Relaxed crystal structures

LiBeAlO3 (R3m), relaxed in r2SCAN:
{"group": "R3m", "cell": {"a": 2.763, "c": 20.797}, "sites": [["Li", "3a", 0, 0, 0.1647], ["Be", "3a", 0, 0, 0.925], ["Al", "3a", 0, 0, 0.3844], ["O", "3a", 0, 0, 0.0034], ["O", "3a", 0, 0, 0.5647], ["O", "3a", 0, 0, 0.7671]]}

Be2AlO2N (P-3m1), relaxed in r2SCAN:
{"group": "P-3m1", "cell": {"a": 2.79, "c": 6.705}, "sites": [["Al", "1a", 0, 0, 0], ["O", "2d", "1/3", "2/3", 0.1468], ["Be", "2d", "1/3", "2/3", 0.3883], ["N", "1b", 0, 0, 0.5]]}

Be2AlO2N (R3m), relaxed in r2SCAN:
{"group": "R3m", "cell": {"a": 2.776, "c": 20.089}, "sites": [["Al", "3a", 0, 0, 0.3861], ["Be", "3a", 0, 0, 0.1491], ["Be", "3a", 0, 0, 0.9221], ["O", "3a", 0, 0, 0.0034], ["O", "3a", 0, 0, 0.2299], ["N", "3a", 0, 0, 0.779]]}

Be2AlO2N (R3m), relaxed in r2SCAN:
{"group": "R3m", "cell": {"a": 2.773, "c": 40.083}, "sites": [["Al", "3a", 0, 0, 0.6914], ["Al", "3a", 0, 0, 0.0832], ["Be", "3a", 0, 0, 0.4647], ["Be", "3a", 0, 0, 0.8516], ["Be", "3a", 0, 0, 0.5722], ["Be", "3a", 0, 0, 0.9593], ["O", "3a", 0, 0, 0.0002], ["O", "3a", 0, 0, 0.5054], ["O", "3a", 0, 0, 0.8925], ["O", "3a", 0, 0, 0.6131], ["N", "3a", 0, 0, 0.3874], ["N", "3a", 0, 0, 0.7799]]}

BeAlBON2 (R3m), relaxed in r2SCAN:
{"group": "R3m", "cell": {"a": 2.707, "c": 20.07}, "sites": [["Al", "3a", 0, 0, 0.3884], ["Be", "3a", 0, 0, 0.1522], ["B", "3a", 0, 0, 0.9254], ["O", "3a", 0, 0, 0.0033], ["N", "3a", 0, 0, 0.237], ["N", "3a", 0, 0, 0.7795]]}

Be2AlO2N (P3m1), relaxed in r2SCAN:
{"group": "P3m1", "cell": {"a": 2.772, "c": 20.026}, "sites": [["O", "1a", 0, 0, 0], ["Al", "1c", "2/3", "1/3", 0.0492], ["N", "1b", "1/3", "2/3", 0.1079], ["Al", "1a", 0, 0, 0.1662], ["N", "1c", "2/3", "1/3", 0.2249], ["Al", "1b", "1/3", "2/3", 0.2831], ["N", "1a", 0, 0, 0.3432], ["Be", "1c", "2/3", "1/3", 0.3796], ["O", "1c", "2/3", "1/3", 0.461], ["Be", "1a", 0, 0, 0.4866], ["O", "1a", 0, 0, 0.5687], ["Be", "1c", "2/3", "1/3", 0.5947], ["O", "1c", "2/3", "1/3", 0.6767], ["Be", "1a", 0, 0, 0.7026], ["O", "1a", 0, 0, 0.7846], ["Be", "1c", "2/3", "1/3", 0.8106], ["O", "1c", "2/3", "1/3", 0.8926], ["Be", "1a", 0, 0, 0.9182]]}

Be2AlO2N (Cmc21), relaxed in r2SCAN:
{"group": "Cmc2_1", "cell": {"a": 8.664, "b": 4.899, "c": 4.518}, "sites": [["Al", "4a", 0, 0.1744, 0.5], ["Be", "8b", 0.1678, 0.3336, 0.0093], ["O", "8b", 0.1786, 0.3416, 0.3854], ["N", "4a", 0, 0.1922, 0.9094]]}

Be2AlO2N (P63mc), relaxed in r2SCAN:
{"group": "P6_3mc", "cell": {"a": 2.906, "c": 13.669}, "sites": [["N", "2b", "1/3", "2/3", 0], ["Al", "2b", "1/3", "2/3", 0.5428], ["O", "2b", "1/3", "2/3", 0.6792], ["Be", "2b", "1/3", "2/3", 0.2198], ["O", "2b", "1/3", "2/3", 0.3359], ["Be", "2b", "1/3", "2/3", 0.8771]]}
